Relaxed structures: Pa-3 PtP2(110) on I-42d CuInS2(110)

2 cells of PtP2(110) on 2 of CuInS2(110), with [1-10] along [1-10]; the film is strained by −2.8% and −3.8% in the plane and +2.5% along its normal. The learned potential PET-MAD placed the film on the substrate, for up to three pairs of terminations. DFT then relaxed up to 6 Å on each side of the interface, with the rest of the substrate held and the rest of the film rigid, and the same atoms of each slab alone.

The interface (24 Cu, 24 In, 88 P, 44 Pt and 48 S atoms), relaxed in r2SCAN+rVV10:
228
Lattice="4.4591 6.3681 0 -9.0945 6.3681 0 0 0 60.48" pbc="T T F"
S 1.046 3.769 7.564
S -1.272 10.137 7.564
S -1.075 0.843 7.688
S -3.393 7.211 7.688
In -5.427 5.997 8.296
In 1.35 5.997 8.296
Cu -0.854 2.984 8.364
Cu -3.172 9.352 8.364
Cu -4.719 3.312 9.546
Cu 2.058 3.312 9.546
S -2.435 3.916 9.633
S -4.753 10.284 9.633
In -9.027 6.399 9.713
In -2.251 6.399 9.713
S -6.765 7.344 9.853
S 0.012 7.344 9.853
S -5.639 4.064 11.538
S 1.138 4.064 11.538
In -1.183 3.179 11.648
Cu -5.688 6.367 11.648
Cu 1.089 6.367 11.648
In -3.501 9.547 11.648
S -3.504 7.072 11.773
S 3.273 7.072 11.773
S -6.908 7.072 13.484
S -0.131 7.072 13.484
Cu 0 0 13.597
In -4.547 3.184 13.597
In 2.229 3.184 13.597
Cu -2.318 6.368 13.597
S -2.231 4.072 13.71
S -4.549 10.441 13.71
S -1.072 0.888 15.428
S -3.39 7.256 15.428
Cu -1.159 3.184 15.541
In -5.706 6.368 15.541
In 1.071 6.368 15.541
Cu -3.477 9.552 15.541
S 1.028 3.888 15.654
S -1.29 10.256 15.654
S -2.36 3.888 17.371
S -4.678 10.256 17.371
In 0 0 17.484
Cu -4.547 3.184 17.484
Cu 2.23 3.184 17.484
In -2.318 6.368 17.484
S -6.778 7.256 17.597
S -0.001 7.257 17.597
S -5.619 4.072 19.315
S 1.157 4.073 19.315
In -1.159 3.184 19.428
Cu -5.706 6.368 19.428
Cu 1.071 6.368 19.428
In -3.477 9.552 19.428
S -3.519 7.072 19.541
S 3.257 7.072 19.541
S -6.908 7.072 21.259
S -0.131 7.072 21.259
Cu 0 0 21.371
In -4.547 3.184 21.371
In 2.23 3.184 21.371
Cu -2.318 6.368 21.371
S -2.231 4.072 21.484
S -4.549 10.441 21.484
S -1.072 0.888 23.202
S -3.39 7.256 23.202
Cu -1.159 3.184 23.315
In -5.706 6.368 23.315
In 1.071 6.368 23.315
Cu -3.477 9.552 23.315
S 1.028 3.888 23.428
S -1.29 10.256 23.428
S -2.377 3.889 25.109
S -4.67 10.259 25.14
Cu -6.833 9.541 25.226
Cu -0.085 9.535 25.247
In -2.332 6.366 25.273
In 4.439 6.367 25.286
S -6.803 7.268 25.35
S -0.013 7.254 25.38
S -5.621 4.126 27.025
S 1.189 4.096 27.012
In -1.093 3.22 27.112
Cu -5.761 6.411 27.218
In -3.424 9.521 27.162
Cu 1.02 6.374 27.267
S -3.567 7.065 27.322
S 3.206 7.119 27.337
S -2.304 4.176 29.046
S -6.981 7.121 28.98
S -0.2 7.054 29.043
S -4.623 10.516 29.091
In 2.014 3.33 29.248
In -0.357 9.584 29.189
Cu -0.204 0.2 29.418
Cu -2.508 6.501 29.52
P 2.284 5.74 30.409
P -2.518 8.59 30.443
P 0.423 3.159 31.328
P -4.058 6.393 31.305
P 0.433 1.007 31.419
Pt -1.847 3.72 31.414
Pt 0.477 6.82 31.388
Pt -6.369 6.944 31.369
Pt -4.182 9.874 31.41
P -4.108 4.235 31.451
P 3.176 4.879 32.203
P -1.376 8.032 32.205
P -2.539 11.259 32.408
P -2.43 1.731 32.493
Pt 1.548 3.646 33.414
P -1.687 4.877 33.406
P 0.314 5.643 33.407
Pt -2.989 6.83 33.44
Pt 3.782 6.836 33.442
P -6.251 8.037 33.404
P -4.259 8.798 33.448
Pt -0.789 10.039 33.421
P 1.001 8.785 34.303
P -3.525 11.946 34.269
P -0.059 2.414 34.598
P -4.613 5.595 34.596
Pt -1.834 3.655 35.484
P 2.646 4.171 35.481
P 2.683 6.316 35.492
Pt -6.387 6.828 35.481
Pt 0.396 6.84 35.488
P -1.899 7.354 35.493
P -1.867 9.498 35.491
Pt -4.153 10.022 35.485
P 0.932 1.712 36.377
P -3.615 4.896 36.377
P -0.226 4.896 36.66
P -4.774 8.08 36.66
P -1.956 2.441 37.555
Pt 1.55 3.65 37.555
P -6.503 5.625 37.555
Pt -2.997 6.834 37.555
Pt 3.78 6.833 37.553
P 0.509 8.04 37.551
Pt -0.768 10.018 37.553
P -4.038 11.224 37.551
P -1.219 5.589 38.446
P -5.766 8.773 38.446
P 2.169 5.59 38.73
P -2.378 8.774 38.73
P 0.416 0.989 39.62
P 0.458 3.123 39.624
Pt -1.836 3.65 39.621
P -4.132 4.173 39.62
P -4.09 6.307 39.624
Pt -6.383 6.834 39.621
Pt 0.391 6.834 39.622
Pt -4.157 10.018 39.622
P 3.162 4.896 40.516
P -1.386 8.08 40.516
P 2.003 8.08 40.799
P -2.544 11.264 40.799
Pt 1.55 3.65 41.691
P -1.721 4.856 41.69
P 0.274 5.625 41.694
Pt -2.997 6.834 41.691
Pt 3.78 6.834 41.693
P -6.268 8.04 41.69
P -4.273 8.809 41.694
Pt -0.767 10.018 41.693
P 1.011 8.773 42.584
P -3.536 11.957 42.584
P -0.06 2.405 42.869
P -4.608 5.59 42.869
Pt -1.839 3.65 43.761
P 2.645 4.173 43.759
P 2.687 6.307 43.763
Pt -6.386 6.834 43.761
Pt 0.394 6.834 43.759
P -1.902 7.357 43.759
P -1.86 9.491 43.763
Pt -4.154 10.018 43.759
P 0.932 1.712 44.654
P -3.615 4.896 44.654
P -0.226 4.896 44.937
P -4.774 8.08 44.937
P -1.956 2.441 45.832
Pt 1.55 3.65 45.832
P -6.503 5.625 45.832
Pt -2.997 6.834 45.832
Pt 3.78 6.833 45.83
P 0.509 8.04 45.828
Pt -0.768 10.018 45.83
P -4.038 11.224 45.828
P -1.219 5.589 46.723
P -5.766 8.773 46.723
P 2.169 5.59 47.007
P -2.378 8.774 47.007
P 0.393 0.962 47.925
P 0.422 3.094 47.854
Pt -1.853 3.629 47.885
P -4.154 4.146 47.925
P -4.125 6.278 47.854
Pt -6.4 6.813 47.885
Pt 0.401 6.848 47.905
Pt -4.146 10.033 47.905
P 3.18 4.924 48.796
P -1.367 8.108 48.796
P 2.005 8.084 49.182
P -2.542 11.268 49.182
Pt 1.531 3.644 49.83
Pt -3.017 6.828 49.83
P -1.733 4.892 49.858
P 0.277 5.589 49.923
P -6.28 8.076 49.858
P -4.27 8.773 49.923
Pt 3.783 6.812 50.08
Pt -0.765 9.996 50.08
P -3.426 2.434 51.05
P -7.973 5.618 51.05
P -0.044 2.483 51.244
P -4.591 5.667 51.244
Pt -1.797 3.888 51.907
P 2.622 4.01 51.915
Pt 0.359 6.72 51.89
Pt -6.345 7.072 51.907
P -1.925 7.194 51.915
Pt -4.188 9.904 51.89
P 2.596 6.197 52.175
P -1.951 9.381 52.175
P 1.422 2.4 52.944
P -3.126 5.584 52.944

The strained slab of Pa-3 PtP2(110) alone (88 P and 44 Pt atoms), relaxed in r2SCAN+rVV10:
132
Lattice="4.4591 6.3681 0 -9.0945 6.3681 0 0 0 35.84" pbc="T T F"
P 1.769 4.848 6.634
P -2.778 8.033 6.634
P 0.545 1.056 7.426
P -4.002 4.24 7.426
P 0.514 3.251 7.67
Pt -1.773 3.736 7.744
P -4.033 6.435 7.67
Pt 0.358 6.564 7.728
Pt -6.32 6.921 7.744
Pt -4.189 9.748 7.728
P 3.146 4.802 8.382
P -1.401 7.986 8.382
P 2.008 8.024 8.551
P -2.539 11.208 8.551
Pt -0.666 0.475 9.536
Pt -5.213 3.659 9.536
P -1.744 4.891 9.675
P -6.291 8.075 9.675
Pt 1.553 3.653 9.752
P 0.258 5.583 9.755
Pt -2.995 6.837 9.753
P -4.289 8.767 9.755
P 1.02 8.75 10.422
P -3.527 11.934 10.422
P -0.081 2.366 10.811
P -4.629 5.55 10.811
Pt -1.852 3.619 11.701
P 2.708 6.329 11.682
Pt -6.399 6.803 11.701
Pt 0.4 6.846 11.718
P -1.84 9.513 11.682
Pt -4.147 10.03 11.718
P 2.664 4.192 11.754
P -1.883 7.376 11.754
P 0.929 1.702 12.606
P -3.619 4.886 12.606
P -0.23 4.886 12.889
P -4.777 8.07 12.889
P -1.959 2.431 13.784
Pt 1.547 3.64 13.783
P -6.506 5.615 13.784
Pt -3 6.824 13.783
Pt 3.776 6.823 13.781
P 0.505 8.029 13.78
Pt -0.771 10.008 13.781
P -4.042 11.213 13.78
P -1.222 5.579 14.674
P -5.769 8.763 14.674
P 2.166 5.579 14.959
P -2.382 8.763 14.959
P 0.412 0.979 15.849
Pt -1.839 3.64 15.849
P -4.135 4.163 15.849
Pt -6.387 6.824 15.849
P 0.454 3.113 15.853
P -4.093 6.297 15.853
Pt 0.387 6.824 15.851
Pt -4.16 10.008 15.851
P 3.158 4.886 16.744
P -1.389 8.07 16.744
P 2 8.07 17.027
P -2.548 11.254 17.027
Pt 1.547 3.639 17.92
P -1.724 4.845 17.918
P 0.271 5.615 17.922
Pt -3.001 6.823 17.92
Pt 3.776 6.824 17.922
P -6.271 8.029 17.918
P -4.277 8.799 17.922
Pt -0.771 10.008 17.922
P 1.008 8.763 18.813
P -3.54 11.947 18.813
P -0.064 2.395 19.097
P -4.611 5.579 19.097
Pt -1.842 3.64 19.99
P 2.642 4.163 19.988
P 2.684 6.297 19.991
Pt -6.39 6.824 19.99
Pt 0.39 6.824 19.988
P -1.905 7.347 19.988
P -1.863 9.481 19.991
Pt -4.157 10.008 19.988
P 0.929 1.702 20.883
P -3.619 4.886 20.883
P -0.23 4.886 21.166
P -4.777 8.07 21.166
P -1.959 2.431 22.061
Pt 1.547 3.64 22.06
P -6.506 5.615 22.061
Pt -3 6.824 22.06
Pt 3.776 6.823 22.058
P 0.505 8.029 22.057
Pt -0.771 10.008 22.058
P -4.042 11.213 22.057
P -1.222 5.579 22.951
P -5.769 8.763 22.951
P 2.166 5.579 23.236
P -2.382 8.763 23.236
P 0.418 3.084 24.083
Pt -1.856 3.619 24.114
P -4.129 6.268 24.083
Pt -6.403 6.803 24.114
Pt 0.397 6.838 24.134
Pt -4.15 10.022 24.134
P 0.389 0.951 24.153
P -4.158 4.135 24.153
P 3.177 4.914 25.024
P -1.371 8.098 25.024
P 2.002 8.074 25.41
P -2.546 11.258 25.41
Pt 1.527 3.633 26.059
P -1.736 4.882 26.086
Pt -3.02 6.817 26.059
P -6.284 8.066 26.086
P 0.274 5.579 26.151
P -4.273 8.763 26.151
Pt 3.779 6.802 26.308
Pt -0.768 9.986 26.308
P -3.43 2.424 27.279
P -7.977 5.608 27.279
P -0.047 2.473 27.473
P -4.595 5.657 27.473
Pt -1.801 3.878 28.136
P 2.619 4 28.143
Pt 0.356 6.71 28.119
Pt -6.348 7.062 28.136
P -1.928 7.184 28.143
Pt -4.191 9.894 28.119
P 2.593 6.187 28.404
P -1.955 9.371 28.404
P 1.418 2.39 29.172
P -3.129 5.574 29.172
